Relaxed structures: P42/mnm ZnF2(110) on I41/amd HfSiO4(100)

2 cells of ZnF2(110) on 1 of HfSiO4(100), with [001] along [001]; the film is strained by −1.0% and −4.8% in the plane and +2.7% along its normal. The learned potential PET-MAD placed the film on the substrate, for up to three pairs of terminations. DFT then relaxed up to 6 Å on each side of the interface, with the rest of the substrate held and the rest of the film rigid, and the same atoms of each slab alone.

The interface (48 F, 12 Hf, 48 O, 12 Si and 24 Zn atoms), relaxed in r2SCAN+rVV10:
144
Lattice="5.9625 0 0 0 6.557 0 0 0 53.76" pbc="T T F"
O 5.711 0.001 7.139
O 4.722 3.277 7.139
O 3.362 1.182 8.193
O 1.109 2.094 8.191
Si 5.926 3.277 8.196
O 1.108 4.462 8.19
O 3.361 5.371 8.191
Si 4.507 6.555 8.196
Hf 3.05 3.277 8.373
Hf 1.419 6.556 8.373
O 4.947 3.279 9.545
O 5.487 6.555 9.544
O 2.587 3.279 10.392
O 1.883 6.555 10.393
Hf 5.941 0 11.596
O 4.043 1.214 11.607
O 0.427 2.063 11.608
Si 1.5 3.277 11.605
Hf 4.493 3.279 11.596
O 0.428 4.492 11.609
O 4.044 5.342 11.608
Si 2.972 6.556 11.604
O 1.904 0 12.819
O 2.567 3.279 12.819
O 5.549 0 13.671
O 4.886 3.279 13.671
Hf 1.491 0 14.885
Si 4.472 0 14.885
O 3.395 1.213 14.885
O 1.077 2.065 14.885
Si 0 3.279 14.885
Hf 2.981 3.279 14.885
O 1.077 4.492 14.885
O 3.395 5.344 14.885
O 5.549 0 16.098
O 4.886 3.279 16.098
O 1.904 0 16.95
O 2.567 3.279 16.95
Hf 0 0 18.163
Si 2.981 0 18.163
O 4.058 1.213 18.163
O 0.414 2.065 18.163
Si 1.491 3.279 18.163
Hf 4.472 3.279 18.163
O 0.414 4.492 18.163
O 4.058 5.344 18.163
O 1.904 0 19.376
O 2.567 3.279 19.376
O 5.549 0 20.228
O 4.886 3.279 20.228
O 3.414 1.22 21.448
O 1.075 2.068 21.441
Si 0.004 3.28 21.427
Hf 2.964 3.28 21.45
O 1.075 4.491 21.436
O 3.413 5.34 21.447
Hf 1.502 0.001 21.452
Si 4.487 0.002 21.455
O 4.889 3.282 22.65
O 5.579 6.556 22.659
O 2.535 3.296 23.534
O 1.948 6.554 23.486
Hf 4.491 3.272 24.644
O 4.089 1.213 24.691
O 4.124 5.354 24.727
Si 3.008 6.546 24.744
Hf 0.059 6.545 24.753
O 0.443 2.084 24.879
Si 1.568 3.281 24.865
O 0.401 4.437 24.891
O 1.858 6.435 25.858
O 2.779 3.311 25.95
F 5.624 0.162 26.8
F 3.269 1.119 27.338
Zn 1.581 0.199 27.891
F 4.392 4.728 27.92
Zn 2.974 3.183 28.04
F 1.553 4.748 28.031
F 1.214 2.2 28.195
Zn 4.499 0.253 28.531
Zn 0.002 3.736 28.55
F 4.651 2.325 28.796
F 0.144 6.52 29.529
F 2.884 0.065 29.63
F 2.912 3.546 30.258
F 0.015 3.805 30.458
F 4.496 1.536 31.544
Zn 0.006 0.189 31.646
F 1.444 1.555 31.581
Zn 2.957 0.271 31.653
Zn 1.51 3.533 31.71
Zn 4.415 3.517 31.651
F 4.435 5.508 31.687
F 1.51 5.508 31.822
F 2.972 3.506 33.026
F 5.953 3.506 33.026
F 2.972 0.222 33.704
F 5.953 0.222 33.704
Zn 1.481 0.225 35.065
Zn 4.462 0.225 35.065
F 1.482 2.2 35.061
F 4.463 2.2 35.061
Zn 2.972 3.504 35.065
Zn 5.953 3.504 35.065
F 1.481 4.808 35.068
F 4.462 4.808 35.068
F 2.972 0.227 36.425
F 5.953 0.227 36.425
F 2.972 3.501 37.104
F 5.953 3.501 37.104
Zn 2.972 0.225 38.464
Zn 5.953 0.225 38.464
F 1.481 1.529 38.468
F 4.462 1.529 38.468
Zn 1.481 3.504 38.464
Zn 4.462 3.504 38.464
F 1.482 5.478 38.461
F 4.463 5.478 38.461
F 2.972 3.506 39.825
F 5.953 3.506 39.825
F 2.972 0.222 40.504
F 5.953 0.222 40.504
Zn 1.483 0.234 41.817
Zn 4.464 0.234 41.817
F 1.483 2.205 41.797
F 4.465 2.205 41.797
Zn 2.973 3.502 41.922
Zn 5.954 3.502 41.922
F 1.483 4.823 41.931
F 4.464 4.823 41.931
F 2.973 0.31 43.178
F 5.955 0.31 43.178
F 2.972 3.372 43.944
F 5.953 3.372 43.944
Zn 2.974 0.208 45.141
Zn 5.955 0.208 45.141
F 1.482 5.499 45.224
F 4.464 5.499 45.224
Zn 1.483 3.46 45.414
Zn 4.464 3.46 45.414
F 1.481 1.41 45.536
F 4.462 1.41 45.536
F 2.972 3.55 46.613
F 5.953 3.55 46.613

The strained slab of P42/mnm ZnF2(110) alone (48 F and 24 Zn atoms), relaxed in r2SCAN+rVV10:
72
Lattice="5.9625 0 0 0 6.557 0 0 0 33.6" pbc="T T F"
F 2.979 0.199 6.954
F 5.96 0.2 6.951
F 1.491 2.335 8.027
F 4.471 2.334 8.024
Zn 1.489 0.282 8.151
Zn 4.471 0.282 8.152
F 1.488 4.802 8.344
F 4.472 4.802 8.343
Zn 0.001 3.537 8.424
Zn 2.981 3.537 8.424
F 2.978 0.369 9.62
F 5.962 0.373 9.622
F 2.978 3.421 10.388
F 5.96 3.424 10.388
Zn 2.978 0.236 11.644
Zn 5.958 0.235 11.645
F 1.488 5.472 11.631
F 4.468 5.471 11.632
Zn 1.488 3.501 11.749
Zn 4.469 3.501 11.75
F 1.486 1.532 11.768
F 4.468 1.532 11.769
F 2.978 3.515 13.062
F 5.959 3.515 13.062
F 2.978 0.231 13.74
F 5.96 0.231 13.74
Zn 1.487 0.234 15.101
Zn 4.468 0.234 15.101
F 1.488 2.208 15.098
F 4.469 2.208 15.098
Zn 2.978 3.513 15.101
Zn 5.959 3.513 15.101
F 1.487 4.816 15.104
F 4.468 4.816 15.104
F 2.978 0.236 16.462
F 5.959 0.236 16.462
F 2.978 3.51 17.14
F 5.96 3.51 17.14
Zn 2.978 0.234 18.5
Zn 5.959 0.234 18.5
F 1.487 1.538 18.504
F 4.468 1.538 18.504
Zn 1.487 3.513 18.5
Zn 4.468 3.513 18.5
F 1.488 5.487 18.497
F 4.469 5.487 18.497
F 2.978 3.515 19.861
F 5.959 3.515 19.861
F 2.978 0.231 20.54
F 5.96 0.231 20.54
F 1.489 2.214 21.834
F 4.471 2.214 21.834
Zn 1.489 0.243 21.853
Zn 4.471 0.243 21.853
Zn 2.979 3.511 21.958
Zn 5.96 3.511 21.958
F 1.489 4.832 21.968
F 4.47 4.832 21.968
F 2.979 0.319 23.214
F 5.961 0.319 23.214
F 2.978 3.381 23.98
F 5.959 3.381 23.98
Zn 2.98 0.217 25.177
Zn 5.961 0.217 25.177
F 1.488 5.508 25.261
F 4.47 5.508 25.261
Zn 1.489 3.469 25.451
Zn 4.47 3.469 25.451
F 1.487 1.419 25.572
F 4.468 1.419 25.572
F 2.978 3.559 26.649
F 5.96 3.559 26.649
